Relaxed crystal structures

Nb2VRu3 (Pmma), relaxed in r2SCAN+rVV10:
{"group": "Pmma", "cell": {"a": 13.439, "b": 2.98, "c": 4.453}, "sites": [["Nb", "4i", 0.078, 0, 0.2006], ["V", "2e", 0.25, 0, 0.6948], ["Ru", "2f", 0.25, 0.5, 0.1831], ["Ru", "4j", 0.0997, 0.5, 0.6881]]}

V4WRu3 (Im-3m), relaxed in r2SCAN+rVV10:
{"group": "Im-3m", "cell": {"a": 6.003}, "sites": [["W", "2a", 0, 0, 0], ["Ru", "6b", 0, 0.5, 0.5], ["V", "8c", 0.25, 0.25, 0.25]]}

TaV4Ru3 (Im-3m), relaxed in r2SCAN+rVV10:
{"group": "Im-3m", "cell": {"a": 6.026}, "sites": [["Ta", "2a", 0, 0, 0], ["Ru", "6b", 0, 0.5, 0.5], ["V", "8c", 0.25, 0.25, 0.25]]}

V2RuIr (I4/mmm), relaxed in PBE:
{"group": "I4/mmm", "cell": {"a": 3.964, "c": 7.027}, "sites": [["Ir", "2a", 0, 0, 0], ["Ru", "2b", 0, 0, 0.5], ["V", "4d", 0, 0.5, 0.25]]}

HfVRu2 (P4/mmm), relaxed in PBE:
{"group": "P4/mmm", "cell": {"a": 3.127, "c": 6.291}, "sites": [["V", "1a", 0, 0, 0], ["Hf", "1b", 0, 0, 0.5], ["Ru", "2h", 0.5, 0.5, 0.2315]]}

VRuSi (Pnma), relaxed in PBE:
{"group": "Pnma", "cell": {"a": 5.987, "b": 3.846, "c": 7.138}, "sites": [["V", "4c", 0.0246, 0.25, 0.6851], ["Ru", "4c", 0.159, 0.25, 0.0572], ["Si", "4c", 0.7638, 0.25, 0.1243]]}

V3Ru3Si2 (R32), relaxed in r2SCAN+rVV10:
{"group": "R32", "cell": {"a": 6.609, "c": 8.124}, "sites": [["V", "9d", 0.7559, 0, 0], ["Ru", "9e", 0.2585, 0, 0.5], ["Si", "6c", 0, 0, 0.2553]]}

Nb2VRu (P4/mmm), relaxed in PBE:
{"group": "P4/mmm", "cell": {"a": 4.474, "c": 3.157}, "sites": [["V", "1a", 0, 0, 0], ["Ru", "1c", 0.5, 0.5, 0], ["Nb", "2e", 0, 0.5, 0.5]]}

Ta5VRu2 (I4/mmm), relaxed in r2SCAN+rVV10:
{"group": "I4/mmm", "cell": {"a": 6.365, "c": 6.319}, "sites": [["V", "2a", 0, 0, 0], ["Ta", "2b", 0, 0, 0.5], ["Ru", "4c", 0, 0.5, 0], ["Ta", "8f", 0.25, 0.25, 0.25]]}

Ta4VWRu2 (I4/mmm), relaxed in r2SCAN+rVV10:
{"group": "I4/mmm", "cell": {"a": 6.334, "c": 6.292}, "sites": [["V", "2a", 0, 0, 0], ["W", "2b", 0, 0, 0.5], ["Ru", "4c", 0, 0.5, 0], ["Ta", "8f", 0.25, 0.25, 0.25]]}

Ta3VRu2 (Cmmm), relaxed in r2SCAN+rVV10:
{"group": "Cmmm", "cell": {"a": 13.378, "b": 4.441, "c": 3.118}, "sites": [["V", "2a", 0, 0, 0], ["Ru", "4g", 0.3313, 0, 0], ["Ta", "2c", 0.5, 0, 0.5], ["Ta", "4h", 0.1629, 0, 0.5]]}

Ta3VRu2 (Cmmm), relaxed in PBE:
{"group": "Cmmm", "cell": {"a": 13.479, "b": 4.477, "c": 3.144}, "sites": [["V", "2a", 0, 0, 0], ["Ru", "4g", 0.3314, 0, 0], ["Ta", "2c", 0.5, 0, 0.5], ["Ta", "4h", 0.1629, 0, 0.5]]}

Ta4VRu3 (P4/mmm), relaxed in r2SCAN+rVV10:
{"group": "P4/mmm", "cell": {"a": 6.291, "c": 3.123}, "sites": [["V", "1a", 0, 0, 0], ["Ru", "1c", 0.5, 0.5, 0], ["Ru", "2f", 0, 0.5, 0], ["Ta", "4k", 0.2452, 0.2452, 0.5]]}
